Relaxed crystal structures

La7B (P63/mmc), relaxed in r2SCAN:
{"group": "P6_3/mmc", "cell": {"a": 3.866, "c": 44.079}, "sites": [["La", "2c", "1/3", "2/3", 0.25], ["La", "4f", "1/3", "2/3", 0.1134], ["La", "4f", "1/3", "2/3", 0.5347], ["La", "4f", "1/3", "2/3", 0.6807], ["B", "2a", 0, 0, 0]]}

La7B (R-3), relaxed in r2SCAN:
{"group": "R-3", "cell": {"a": 10.209, "c": 9.225}, "sites": [["B", "3a", 0, 0, 0], ["La", "3b", 0, 0, 0.5], ["La", "18f", 0.2403, 0.1726, 0.8347]]}

La7B (R-3m), relaxed in r2SCAN:
{"group": "R-3m", "cell": {"a": 3.854, "c": 67.106}, "sites": [["B", "3a", 0, 0, 0], ["La", "3b", 0, 0, 0.5], ["La", "6c", 0, 0, 0.3561], ["La", "6c", 0, 0, 0.2577], ["La", "6c", 0, 0, 0.1206]]}

La7B (P-31m), relaxed in r2SCAN:
{"group": "P-31m", "cell": {"a": 6.641, "c": 57.302}, "sites": [["B", "2c", "1/3", "2/3", 0], ["B", "6i", 0.167, 0.833, 0], ["La", "2e", 0, 0, 0.0351], ["La", "6k", 0.4972, 0, 0.0351], ["La", "6k", 0.667, 0, 0.1031], ["La", "6k", 0.3332, 0, 0.1548], ["La", "2e", 0, 0, 0.2079], ["La", "4h", "1/3", "2/3", 0.2078], ["La", "6k", 0.3333, 0, 0.2604], ["La", "6k", 0.6667, 0, 0.3134], ["La", "6k", 0.3333, 0, 0.3668], ["La", "2e", 0, 0, 0.42], ["La", "4h", "1/3", "2/3", 0.42], ["La", "6k", 0.3333, 0, 0.4736]]}

La7B (Pmm2), relaxed in r2SCAN:
{"group": "Pmm2", "cell": {"a": 65.753, "b": 3.788, "c": 6.707}, "sites": [["B", "1b", 0, 0.5, 0.011], ["B", "2g", 0, 0.2496, 0.2059], ["B", "1a", 0, 0, 0.4011], ["B", "1a", 0, 0, 0.6472], ["B", "1b", 0, 0.5, 0.7647], ["La", "2e", 0.0302, 0, 0.9426], ["La", "2f", 0.0303, 0.5, 0.4682], ["La", "2e", 0.0817, 0, 0.2792], ["La", "2f", 0.0816, 0.5, 0.7769], ["La", "2e", 0.1276, 0, 0.6096], ["La", "2f", 0.1279, 0.5, 0.1048], ["La", "2e", 0.1745, 0, 0.2786], ["La", "2f", 0.1746, 0.5, 0.7789], ["La", "2e", 0.2212, 0, 0.9504], ["La", "2f", 0.2209, 0.5, 0.4506], ["La", "2e", 0.2677, 0, 0.28], ["La", "2f", 0.2677, 0.5, 0.7804], ["La", "2e", 0.3141, 0, 0.607], ["La", "2f", 0.3142, 0.5, 0.1074], ["La", "2e", 0.3605, 0, 0.2807], ["La", "2f", 0.3608, 0.5, 0.7831], ["La", "2e", 0.4069, 0, 0.9541], ["La", "2f", 0.4069, 0.5, 0.4513], ["La", "2e", 0.4531, 0, 0.2863], ["La", "2f", 0.4526, 0.5, 0.7868], ["La", "1c", 0.5, 0, 0.6113], ["La", "1d", 0.5, 0.5, 0.1134]]}

La7B (C2/m), relaxed in r2SCAN:
{"group": "C2/m", "cell": {"a": 6.608, "b": 11.471, "c": 57.794, "beta": 91.83}, "sites": [["La", "4i", 0.0068, 0, 0.035], ["La", "4i", 0.0213, 0, 0.5803], ["La", "4i", 0.0592, 0, 0.7409], ["La", "4i", 0.2236, 0, 0.1017], ["La", "4i", 0.2598, 0, 0.2061], ["La", "4i", 0.3002, 0, 0.3662], ["La", "4i", 0.3398, 0, 0.5268], ["La", "4i", 0.3831, 0, 0.6872], ["La", "4i", 0.4144, 0, 0.8475], ["La", "4i", 0.4899, 0, 0.9649], ["La", "8j", 0.0213, 0.3333, 0.5803], ["La", "8j", 0.0595, 0.3334, 0.7409], ["La", "8j", 0.0785, 0.1698, 0.1525], ["La", "8j", 0.1169, 0.1668, 0.3128], ["La", "8j", 0.1601, 0.1667, 0.4732], ["La", "8j", 0.1998, 0.1667, 0.6338], ["La", "8j", 0.2276, 0.3328, 0.1012], ["La", "8j", 0.2389, 0.2524, 0.9651], ["La", "8j", 0.2413, 0.1669, 0.7935], ["B", "4g", 0, 0.1666, 0], ["B", "4g", 0, 0.3335, 0], ["B", "8j", 0.2499, 0.4166, 0]]}

La7B (Cmcm), relaxed in r2SCAN:
{"group": "Cmcm", "cell": {"a": 3.75, "b": 81.185, "c": 3.531}, "sites": [["B", "4c", 0, 0.4967, 0.25], ["La", "4c", 0, 0.0213, 0.25], ["La", "4c", 0, 0.4352, 0.25], ["La", "4c", 0, 0.0973, 0.25], ["La", "4c", 0, 0.3689, 0.25], ["La", "4c", 0, 0.165, 0.25], ["La", "4c", 0, 0.3011, 0.25], ["La", "4c", 0, 0.233, 0.25]]}

La7B (P2/m), relaxed in r2SCAN:
{"group": "P2/m", "cell": {"a": 6.497, "b": 3.799, "c": 44.374, "beta": 93.09}, "sites": [["B", "2n", 0.3771, 0.5, 0.0054], ["B", "2n", 0.8773, 0.5, 0.0057], ["La", "2m", 0.1371, 0, 0.0401], ["La", "2m", 0.6428, 0, 0.0403], ["La", "2n", 0.8643, 0.5, 0.1199], ["La", "2m", 0.3659, 0, 0.1218], ["La", "2n", 0.5702, 0.5, 0.1887], ["La", "2m", 0.068, 0, 0.1877], ["La", "2n", 0.2504, 0.5, 0.2578], ["La", "2m", 0.7513, 0, 0.2578], ["La", "2n", 0.6089, 0.5, 0.3267], ["La", "2m", 0.1089, 0, 0.3266], ["La", "2n", 0.9682, 0.5, 0.3958], ["La", "2m", 0.4646, 0, 0.3957], ["La", "2n", 0.654, 0.5, 0.4648], ["La", "2m", 0.1554, 0, 0.4665]]}

La7B (P21/m), relaxed in r2SCAN:
{"group": "P2_1/m", "cell": {"a": 6.503, "b": 3.813, "c": 88.637, "beta": 92.84}, "sites": [["La", "2e", 0.1403, 0.25, 0.0219], ["La", "2e", 0.6393, 0.25, 0.0219], ["B", "2e", 0.4015, 0.75, 0.0391], ["B", "2e", 0.9017, 0.75, 0.0391], ["B", "2e", 0.1555, 0.75, 0.0447], ["B", "2e", 0.6554, 0.75, 0.0445], ["La", "2e", 0.4141, 0.25, 0.0619], ["La", "2e", 0.92, 0.25, 0.062], ["La", "2e", 0.1466, 0.75, 0.1013], ["La", "2e", 0.6476, 0.25, 0.1025], ["La", "2e", 0.8484, 0.75, 0.136], ["La", "2e", 0.3459, 0.25, 0.1354], ["La", "2e", 0.5268, 0.75, 0.1706], ["La", "2e", 0.03, 0.25, 0.1705], ["La", "2e", 0.8887, 0.75, 0.2049], ["La", "2e", 0.3861, 0.25, 0.2052], ["La", "2e", 0.2446, 0.75, 0.2396], ["La", "2e", 0.745, 0.25, 0.2397], ["La", "2e", 0.9327, 0.75, 0.2744], ["La", "2e", 0.4326, 0.25, 0.2743], ["La", "2e", 0.6182, 0.75, 0.3094], ["La", "2e", 0.119, 0.25, 0.3091], ["La", "2e", 0.9803, 0.75, 0.3441], ["La", "2e", 0.48, 0.25, 0.3443], ["La", "2e", 0.3396, 0.75, 0.3786], ["La", "2e", 0.8405, 0.25, 0.3786], ["La", "2e", 0.025, 0.75, 0.4133], ["La", "2e", 0.5252, 0.25, 0.4133], ["La", "2e", 0.7113, 0.75, 0.448], ["La", "2e", 0.2109, 0.25, 0.448], ["La", "2e", 0.0703, 0.75, 0.4829], ["La", "2e", 0.5704, 0.25, 0.4829]]}

La7B (P21/c), relaxed in r2SCAN:
{"group": "P2_1/c", "cell": {"a": 47.703, "b": 5.968, "c": 7.579, "beta": 90}, "sites": [["La", "4e", 0.0229, 0.2497, 0.2487], ["La", "4e", 0.0466, 0.7571, 0.9989], ["La", "4e", 0.0927, 0.2393, 1.0016], ["La", "4e", 0.1167, 0.7484, 0.7516], ["La", "4e", 0.1623, 0.2437, 0.7488], ["La", "4e", 0.186, 0.7384, 0.5005], ["La", "4e", 0.2322, 0.2517, 0.4995], ["La", "4e", 0.2561, 0.7412, 0.2501], ["La", "4e", 0.3028, 0.2494, 0.2499], ["La", "4e", 0.3247, 0.7506, 1.0002], ["La", "4e", 0.3693, 0.2498, 0], ["La", "4e", 0.3977, 0.7502, 0.7502], ["La", "4e", 0.4453, 0.2501, 0.5002], ["La", "4e", 0.473, 0.75, 0.5], ["B", "4e", 0.4888, 0.1096, 0.25], ["B", "4e", 0.4888, 0.1095, 0.75]]}
